Relaxed structures: amorphous Ti74Hf19Ba7 oxide

A learned potential made each cell by melting and quenching, and DFT then relaxed it at 0 K.

A cell of the glass, with its volume free (Ba2Hf7O66Ti25), relaxed in r2SCAN+rVV10:
100
Lattice="10.6166 0 0 0 10.6166 0 0 0 10.6166" pbc="T T T"
Ti 1.367 6.25 0.171
O 2.619 7.616 0.242
O 0.541 10.248 0.275
Ti 7.029 1.207 0.431
O 4.301 4.315 0.437
O 8.415 7.599 0.361
Ti 9.285 9.413 0.368
O 1.611 4.494 0.723
Ti 9.15 5.971 0.976
Ti 1.855 0.849 1.127
O 9.672 4.059 1.092
O 7.433 10.03 1.141
O 0.669 2.257 1.264
O 5.856 7.103 1.303
O 3.308 2.056 1.415
O 0.187 6.755 1.451
O 6.117 2.402 1.625
Ba 4.608 9.339 1.74
O 8.385 1.694 1.975
Ti 4.488 3.289 1.987
O 9.712 9.426 2.094
Hf 7.726 3.585 2.541
Ti 0.517 3.729 2.455
O 5.955 4.639 2.476
O 8.2 5.698 2.483
O 2.182 10.601 2.663
Ti 6.233 6.44 2.944
Hf 8.269 10.579 2.967
O 1.291 5.164 3.3
O 9.609 3.728 3.557
O 7.304 7.941 3.602
O 6.372 10.52 3.563
O 3.735 4.063 3.686
O 4.796 7.248 3.741
O 1.206 2.551 3.914
Ba 0.579 7.879 3.873
O 4.471 1.679 4.029
O 7.035 3.042 4.378
Hf 2.513 0.874 4.494
O 9.033 9.566 4.586
Ti 2.32 4.856 4.804
O 9.09 1.492 4.866
Ti 5.418 0.201 5.043
O 6.089 5.291 4.956
O 3.824 10.018 5.005
Ti 10.385 3.002 5.117
O 2.573 6.595 5.091
Hf 4.98 3.342 5.213
O 1.044 10.313 5.214
O 8.775 6.518 5.255
Ti 7.844 8.224 5.252
Hf 4.575 6.618 5.636
O 0.849 4.414 5.932
O 2.987 2.381 5.99
Hf 9.95 0.007 6.115
Ti 7.664 2.392 6.067
O 6.543 9.525 6.05
O 5.914 1.68 6.169
O 9.053 3.907 6.185
O 3.914 4.78 6.221
Ti 7.603 5.509 6.153
O 6.603 7.125 6.458
O 0.371 1.928 6.625
O 9.23 8.735 6.794
O 6.812 3.834 7.089
O 8.421 1.179 7.274
O 4.324 7.763 7.29
O 0.168 6.604 7.373
Ti 1.996 2.362 7.55
Ti 10.425 4.895 7.586
Ti 5.872 8.77 7.682
O 8.477 5.752 7.949
O 2.436 0.655 8.027
O 5.035 10.393 7.986
O 10.479 10.577 8.099
Ti 9.371 7.605 8.163
O 1.267 3.958 8.429
O 2.057 8.633 8.42
O 3.812 2.705 8.717
O 7.412 8.218 8.664
Ti 9.522 1.448 8.763
O 9.376 3.437 8.891
Ti 7.479 4.131 8.952
O 5.765 5.338 8.972
Ti 4.142 0.832 9.125
O 2.945 5.829 9.1
Ti 3.373 7.632 9.108
Ti 1.285 10.063 9.177
Ti 4.164 4.467 9.322
O 0.662 1.864 9.456
O 10.215 8.5 9.485
O 5.061 8.216 9.628
O 7.083 2.573 9.674
O 10.53 5.6 9.77
O 8.729 0.521 10.082
Hf 6.636 6.953 10.12
Ti 0.338 3.557 10.238
O 2.91 10.608 10.331
O 5.415 0.628 10.465
O 7.709 5.184 10.491

A cell of the glass, with its volume free (Ba3Hf6O65Ti25), relaxed in r2SCAN+rVV10:
99
Lattice="10.603 0 0 0 10.603 0 0 0 10.603" pbc="T T T"
O 0.447 0.007 0.104
O 2.653 8.686 0.283
Ti 1.962 1.004 0.454
O 4.933 6.522 0.541
O 6.109 3.657 0.555
O 2.552 5.238 0.622
O 1.641 2.685 0.668
O 8.331 4.953 0.726
Ti 4.647 8.343 0.664
O 0.181 7.94 0.776
Ti 9.607 6.531 0.852
Ti 8.503 3.126 1.085
O 5.196 10.283 1.147
Ti 7.171 10.325 1.212
Ti 0.971 4.209 1.489
O 6.509 8.344 1.465
O 7.365 1.6 1.619
O 4.352 2.159 1.606
O 10.067 2.98 1.861
O 2.537 0.131 2.023
Ti 1.727 8.578 2.164
O 10.346 5.453 2.324
Hf 3.456 5.963 2.298
O 3.855 8.06 2.284
O 8.664 7.053 2.453
Ti 4.346 0.601 2.565
Hf 5.955 3.091 2.647
O 1.679 6.96 2.75
O 8.069 9.84 2.707
O 5.099 4.935 2.797
O 7.824 3.806 3.035
O 2.095 4.37 3.019
Ti 7.374 8.13 3.098
O 0.455 9.7 3.056
Ti 9.051 5.195 3.62
O 5.679 1.299 3.673
O 1.145 1.901 3.817
Ba 9.114 1.356 3.994
Ti 1.609 0.119 4.057
O 6.888 6.403 4.105
O 2.483 8.924 4.193
O 5.607 9.118 4.182
O 3.448 0.681 4.321
O 3.97 6.468 4.374
O 10.12 3.964 4.461
Ti 1.335 3.517 4.673
O 5.545 3.496 4.661
Ti 5.491 5.331 4.754
Ti 4.038 8.25 4.799
O 8.063 8.536 5.026
O 9.345 6.261 5.116
Hf 4.602 1.843 5.545
O 3.131 3.331 5.563
O 7.422 0.516 5.726
O 0.816 10.566 5.742
Ti 6.651 9.449 5.769
O 1.568 5.301 5.944
Ti 7.808 6.774 5.979
Ba 0.648 7.862 6.06
O 7.102 5.032 6.205
O 0.751 2.581 6.299
O 5.981 7.647 6.344
O 5.18 0.03 6.635
O 4.636 5.276 6.553
O 3.543 8.272 6.563
Ti 2.827 4.647 6.946
O 6.071 2.539 6.956
Ti 1.369 1.098 7.135
O 3.19 1.374 7.137
Ti 6.985 0.958 7.53
O 8.655 7.256 7.527
Ti 6.076 4.324 7.65
Ti 4.639 7.25 7.797
O 7.191 9.554 7.79
O 8.66 1.326 7.914
Ba 9.78 3.944 7.907
O 2.083 9.903 8.291
Hf 4.025 10.468 8.348
O 3.23 6.181 8.352
O 1.75 4.173 8.45
O 5.962 6.195 8.578
O 9.917 9.418 8.608
O 0.529 1.513 8.699
O 0.865 7.043 8.775
Ti 8.328 8.542 8.826
O 4.613 3.62 8.911
O 7.345 4.222 8.893
O 5.782 1.08 9.141
O 4.698 8.634 9.131
Ti 9.639 0.758 9.477
Ti 1.825 5.608 9.526
Hf 1.034 8.812 9.652
O 3.428 1.097 9.917
Ti 4.938 2.413 10.141
O 9.057 2.297 10.169
O 8.17 7.153 10.187
O 8.157 10.109 10.312
Hf 6.657 5.564 10.365
O 0.168 5.175 10.512

A cell of the glass, with its volume free (Ba2Hf6O64Ti25), relaxed in r2SCAN+rVV10:
97
Lattice="10.4272 0 0 0 10.4272 0 0 0 10.4272" pbc="T T T"
Hf 1.616 5.6 0.073
Ti 8.501 6.668 0.227
O 3.588 0.81 0.348
O 6.058 1.523 0.342
Ti 4.398 2.632 0.435
O 9.463 8.46 0.419
Ti 8.706 10.421 0.468
O 5.733 4.26 0.684
O 10.086 5.731 0.708
O 0.962 2.051 0.879
O 6.88 7.034 0.935
O 1.505 7.788 0.881
O 8.746 1.8 1.017
Ti 5.27 6.226 1.1
Hf 5.326 10.011 1.143
Ti 7.391 3.041 1.205
O 3.361 6.008 1.208
O 7.28 9.87 1.43
O 4.603 8.123 1.758
O 1.364 4.439 1.897
O 8.052 4.594 1.972
O 9.969 10.316 1.965
O 4.006 3.009 2.125
Ti 2.837 7.609 2.286
Hf 0.074 8.404 2.326
Ti 0.079 1.604 2.474
O 9.002 7.027 2.541
O 4.621 0.34 2.803
O 6.728 2.699 2.781
Hf 9.957 5.101 2.77
Ti 2.578 3.596 2.992
O 5.651 5.809 2.999
O 2.123 9.254 3.022
O 1.053 6.709 3.193
O 9.678 3.046 3.257
O 1.679 2.097 3.567
Ti 6.84 4.506 3.599
O 3.361 7.011 3.96
O 6.874 8.284 3.96
Ti 3.414 10.338 4.136
O 10.175 0.786 4.333
O 8.244 5.449 4.349
Ti 5.179 7.441 4.282
Ti 8.352 7.388 4.341
O 9.772 8.644 4.262
O 3.001 4.624 4.379
Ba 6.823 0.6 4.453
O 0.396 4.761 4.71
O 4.516 9.133 4.828
Ti 1.853 6 4.866
O 4.13 1.466 5.101
O 6.202 3.605 5.07
Hf 0.183 2.574 5.215
O 2.149 0.101 5.723
O 5.57 6.551 5.704
Hf 0.224 9.696 5.801
O 1.399 7.758 5.972
O 8.843 2.876 6.16
O 8.561 7.335 6.225
O 8.525 10.07 6.373
Ti 3.073 1.568 6.535
O 1.764 2.95 6.479
O 1.93 5.502 6.727
O 0.064 1.09 6.823
Ti 5.877 3.299 6.805
O 6.754 1.539 7.014
O 4.092 3.382 7.089
Ti 8.789 1.438 7.37
O 6.457 5.001 7.439
O 3.876 7.657 7.377
Ba 9.429 5.143 7.482
O 6.396 8.503 7.489
Ti 8.229 8.561 7.503
Ti 5.485 6.979 7.567
Ti 2.129 7.209 7.635
O 4.387 0.771 7.762
O 10.226 8.93 7.761
Ti 2.558 4.139 8.015
O 2.131 1.376 8.56
Ti 6.135 0.9 8.772
O 9.365 2.393 8.82
O 6.006 2.88 8.839
O 2.906 5.77 8.852
O 8.357 7.278 8.932
O 2.236 8.97 8.908
O 7.833 0.14 9.02
O 0.725 6.853 8.967
Ti 3.34 0.02 9.132
O 1.03 3.978 9.141
Ti 6.335 4.675 9.297
O 5.391 6.289 9.445
Ti 0.621 1.977 9.539
Ti 0.437 8.735 9.456
O 5.174 9.778 9.538
O 3.414 3.527 9.743
O 0.035 0.124 9.813
O 8.006 4.834 9.814

A cell of the glass, with its volume free (Ba2Hf7O66Ti25), relaxed in r2SCAN+rVV10:
100
Lattice="10.5489 0 0 0 10.5489 0 0 0 10.5489" pbc="T T T"
Ti 4.357 6.077 0.009
O 9.534 6.782 0.014
Ti 0.254 1.87 0.179
O 0.782 0.091 0.285
O 1.022 8.183 0.312
O 6.009 9.923 0.339
O 3.761 4.393 0.549
O 8.683 9.414 0.456
O 1.376 5.275 0.83
Ti 7.398 0.416 0.974
O 8.954 1.72 1.025
O 5.897 5.843 1.035
Ti 4.711 8.822 0.997
O 3.301 9.959 0.981
Ti 9.697 8.156 1.211
O 6.365 1.896 1.305
O 3.452 7.043 1.38
Ti 2.266 3.557 1.484
Hf 5.444 3.67 1.505
O 7.835 4.015 1.563
O 0.395 2.979 1.738
Ti 1.705 9.622 1.835
O 3.769 2.527 2.256
O 5.701 8.118 2.388
Ti 2.076 6.502 2.54
O 0.225 6.829 2.467
Ti 9.167 3.165 2.607
O 8.462 7.65 2.624
O 10.32 9.624 2.732
O 7.483 10.454 2.776
O 1.988 0.412 2.995
O 2.615 4.72 3.001
Ti 6.198 6.471 2.95
O 5.333 4.768 3.19
O 2.136 8.411 3.152
O 9.897 4.521 3.525
O 9.586 1.629 3.609
Ti 9.534 6.275 3.736
Ti 8.353 9.257 3.68
Ti 0.425 0.445 4.121
Hf 3.482 1.516 4.071
O 7.669 6.011 4.174
O 4.593 10.497 4.244
O 1.512 2.171 4.341
O 7.673 2.978 4.354
O 2.507 6.522 4.414
O 5.226 6.709 4.585
Hf 3.883 5.074 4.747
O 4.695 3.024 4.881
O 7.085 8.627 4.95
O 9.201 10.213 5.039
O 10.274 7.312 5.062
Ti 8.614 1.567 5.251
Ti 2.046 8.117 5.276
O 1.05 9.729 5.456
O 6.827 0.947 5.661
Ti 6.332 3.002 5.668
O 2.319 4.154 5.835
Hf 5.497 9.63 5.764
Hf 6.843 6.664 5.939
O 10.452 1.399 5.996
O 3.593 8.686 6.057
Ti 1.603 2.412 6.191
O 3.054 1.41 6.251
O 9.758 4.987 6.316
O 6.252 4.736 6.414
O 3.849 5.755 6.781
O 1.67 7.041 6.789
O 8.363 2.563 6.889
Ti 10.193 6.678 6.87
Ti 10.221 10.152 6.946
O 8.432 7.123 7.098
O 5.707 7.874 7.083
O 5.836 2.501 7.48
O 8.517 10.349 7.522
Ti 2.208 4.901 7.612
O 0.992 3.376 7.706
O 5.672 10.381 7.673
Ti 7.089 0.968 7.756
Ti 9.55 3.854 7.794
Hf 3.813 7.534 7.896
O 10.519 8.563 8.046
O 0.69 0.43 8.237
Ti 5.293 4.235 8.21
O 3.55 3.781 8.36
O 0.309 5.601 8.464
O 2.715 9.18 8.653
O 8.194 4.526 8.777
O 5.305 5.956 8.876
Ba 3.861 1.149 9.171
O 2.65 6.277 9.182
Ba 7.341 7.92 9.297
Ti 1.092 9.471 9.252
O 9.817 2.768 9.445
O 7.367 1.265 9.53
O 5.905 3.583 9.907
O 4.661 7.97 9.902
Ti 0.806 6.354 10.111
Hf 7.903 3.114 10.258
O 1.987 2.476 10.515

A cell of the glass, with its volume free (Ba3Hf6O65Ti25), relaxed in r2SCAN+rVV10:
99
Lattice="10.5374 0 0 0 10.5374 0 0 0 10.5374" pbc="T T T"
O 2.124 4.048 0.009
Ti 3.894 0.254 0.171
O 7.648 0.881 0.322
Ba 0.581 8.956 0.298
O 2.59 1.387 0.449
O 2.514 6.874 0.597
O 7.399 3.543 0.9
O 5.28 1.236 1.022
Ti 8.205 5.219 1.108
O 6.499 8.982 1.081
Hf 1.062 5.525 1.172
O 8.221 7.23 1.205
Ba 9.806 2.215 1.349
Ti 3.008 2.904 1.648
O 3.644 9.491 1.618
O 4.529 4.003 1.808
Ti 6.844 0.263 1.879
O 9.733 4.785 1.891
O 8.693 10.242 2.21
Ti 6.877 7.684 2.417
O 1.796 4.068 2.495
O 7.094 5.639 2.673
O 5.123 7.135 2.715
O 6.987 1.721 2.909
O 1.092 6.568 2.88
O 2.916 1.764 2.974
Ti 5.302 5.04 3.035
O 0.466 9.161 2.995
Ti 4.078 8.851 3.194
O 5.761 9.791 3.401
O 10.285 1.332 3.822
Ti 9.607 10.159 3.753
O 7.895 8.148 3.884
O 3.036 7.429 4.147
O 2.778 9.835 4.215
Hf 1.796 5.159 4.318
O 3.99 5.327 4.331
Ti 1.284 8.181 4.33
O 5.868 3.812 4.358
O 7.986 0.219 4.757
Hf 6.586 1.822 4.842
O 0.094 4.088 4.801
Hf 2.664 1.209 4.9
O 2.651 3.358 5.044
Ti 6.872 9.308 4.972
Ba 8.499 5.856 5.169
O 0.561 6.631 5.249
O 4.545 1.81 5.256
Ti 10.142 2.49 5.335
O 8.263 2.861 5.403
O 5.425 8.057 5.407
O 10.299 9.15 5.404
Ti 4.345 3.884 5.684
Ti 3.957 6.994 5.878
O 0.97 1.361 6.058
O 2.6 5.619 6.302
O 2.232 8.165 6.257
O 5.968 10.522 6.364
O 7.837 8.662 6.46
O 5.148 5.496 6.586
O 6.163 2.713 6.767
O 3.272 0.285 6.931
Ti 9.565 8.998 7.098
Ti 1.183 6.621 7.153
O 9.834 2.716 7.284
O 9.009 0.275 7.421
Ti 4.721 1.494 7.401
Ti 7.962 3.042 7.374
O 3.754 3.157 7.456
O 9.92 7.134 7.49
Ti 5.995 8.818 7.456
O 7.943 4.798 7.588
O 4.273 8.016 7.634
Ti 2.571 9.297 7.752
O 0.81 9.859 7.913
Ti 0.355 1.267 7.977
O 6.788 7.252 8.032
O 0.874 4.986 8.125
O 1.635 2.29 8.61
Hf 5.761 5.521 8.567
O 1.871 7.545 8.614
Ti 2.368 3.999 8.717
O 7.507 2.004 8.825
O 3.655 5.523 8.88
Ti 9.544 5.38 8.997
O 6.535 9.647 8.956
O 4.768 1.112 9.119
Ti 8.373 0.241 9.188
O 8.927 8.945 9.306
O 5.651 3.763 9.472
O 3.232 9.361 9.575
O 10.061 0.835 9.686
Ti 3.49 7.222 9.713
O 9.572 3.922 9.847
O 7.706 5.82 9.83
Hf 7.276 7.902 9.995
O 5.328 6.999 10.072
O 10.345 6.387 10.33
Ti 6.389 2.433 10.387

A cell of the glass, with its volume free (Ba2Hf7O66Ti25), relaxed in r2SCAN+rVV10:
100
Lattice="10.713 0 0 0 10.713 0 0 0 10.713" pbc="T T T"
Ti 3.068 0.439 0.135
O 1.409 2.857 0.093
O 3.693 9.339 0.115
O 9.414 7.995 0.546
O 6.258 8.06 0.54
O 3.96 2 0.888
O 5.846 0.095 0.991
O 6.904 4.347 1.038
O 9.838 2.606 1.104
O 4.233 5.355 1.2
O 1.607 10.682 1.296
Ti 5.135 9.078 1.384
Ba 8.973 0.129 1.492
Ti 2.51 6.339 1.62
O 9.133 5.466 1.742
O 0.831 7.314 1.68
Ti 0.894 3.153 1.886
Ti 5.197 1.526 2.124
Ti 8.579 3.757 2.095
O 1.665 4.793 2.224
O 7.37 2.074 2.33
Ti 5.581 5.009 2.275
O 3.61 7.727 2.344
Hf 9.643 7.137 2.587
O 3.87 0.231 2.707
Ti 1.835 0.26 3.046
O 1.821 2.055 2.954
O 8.378 8.741 2.993
O 5.217 3.283 3.093
O 10.269 3.519 3.229
O 6.131 6.642 3.188
O 5.604 9.067 3.219
O 7.826 4.124 3.774
O 0.102 10.698 3.762
O 4.21 5.435 3.861
O 5.809 0.927 4.032
O 0.208 6.46 3.971
Ti 4.42 7.285 3.957
Ti 7.054 2.329 4.191
Ti 7.228 8.045 4.173
Ti 0.354 4.773 4.344
O 8.396 6.659 4.365
O 2.66 9.84 4.498
Ti 4.566 10.295 4.467
O 8.527 1.567 4.88
Ti 4.508 3.88 5.007
O 2.788 7.222 5.024
O 1.968 4.607 5.188
Ti 10.141 0.84 5.266
O 3.392 2.596 5.269
O 5.1 8.54 5.385
O 6.278 3.464 5.547
O 0.725 2.03 5.618
Hf 7.903 5.009 5.717
O 9.996 4.506 5.8
O 0.166 8.409 5.833
O 7.666 8.919 5.829
Ti 1.899 8.728 5.902
O 4.53 0.174 6.235
O 6.426 6.186 6.316
Ti 2.648 5.915 6.451
Ti 1.856 3.075 6.55
O 4.133 4.978 6.581
Ti 9.228 8.294 6.725
O 9.917 10.599 6.774
O 9.134 6.544 6.987
Ti 5.946 9.359 7.061
O 1.928 10.189 7.122
O 2.268 7.544 7.405
O 8.166 4.213 7.6
O 1.563 4.853 7.564
O 2.988 2.239 7.68
O 6.645 0.114 7.793
Ti 3.524 0.473 7.815
Hf 10.127 4.818 7.942
O 0.325 2.843 8.116
Ti 5.984 6.088 8.098
O 4.331 9.303 8.13
O 6.643 8.094 8.189
O 9.47 8.739 8.515
Hf 0.269 10.255 8.487
O 5.749 4.325 8.653
O 4.385 6.577 8.824
Hf 3.176 8.078 9.193
O 10.586 6.213 9.342
O 2.073 0.454 9.36
O 4.528 0.837 9.381
O 7.379 6.105 9.478
Ti 6.441 0.534 9.603
Ba 3.447 4.062 9.649
O 1.187 8.751 9.568
Hf 7.417 4.038 9.658
O 9.454 3.971 9.736
O 10.113 0.719 9.791
Ti 10.576 2.485 9.881
Hf 7.859 8.05 9.891
O 7.221 2.06 9.981
O 7.654 10.008 10.115
O 2.305 6.601 10.538
Ti 0.371 7.406 10.501
